Relaxed surfaces of IrGe2 (Fm-3m)

Miller indices refer to the conventional cell with roughly a = 5.9 Å. A slab's termination, or an adsorbate's site, needn't be the most stable one. Unless it was free, the lattice is the bulk crystal's, which may come from another functional.

A (111) slab (6 Ge and 3 Ir atoms), relaxed in r2SCAN:
9
Lattice="4.1835 0 0 -2.0918 3.623 0 0 0 22.8596" pbc="T T F"
Ge 2.092 1.208 7.214
Ir 0 0 7.987
Ge 0 2.415 8.866
Ge 0 0 10.52
Ir 0 2.415 11.43
Ge 2.092 1.208 12.339
Ge 0 2.415 13.994
Ir 2.092 1.208 14.873
Ge 0 0 15.645

A (111) slab with H added as an adsorbate (18 Ge, 1 H and 9 Ir atoms), relaxed in r2SCAN with the first 18 atoms held:
28
Lattice="0 7.2461 0 -6.2753 3.623 0 0 0 22.8596" pbc="T T F"
Ge -2.092 1.208 5.964
Ge -4.184 4.831 5.964
Ge 0 4.831 5.964
Ir 0 0 6.737
Ir -2.092 3.623 6.737
Ir -4.184 7.246 6.737
Ge -4.184 2.415 7.616
Ge 0 2.415 7.616
Ge -2.092 6.038 7.616
Ge 0 0 9.27
Ge -2.092 3.623 9.27
Ge -4.184 7.246 9.27
Ir -4.184 2.415 10.18
Ir 0 2.415 10.18
Ir -2.092 6.038 10.18
Ge -2.092 1.208 11.089
Ge -4.184 4.831 11.089
Ge 0 4.831 11.089
Ge -4.184 2.467 12.74
Ge -6.23 6.012 12.74
Ge -2.137 6.012 12.74
Ir -2.092 1.208 13.629
Ir 0 4.831 13.629
Ir -4.184 4.831 13.88
Ge -2.045 3.596 14.391
Ge -0.046 7.219 14.392
Ge -4.184 7.3 14.391
H -4.18 4.833 15.487
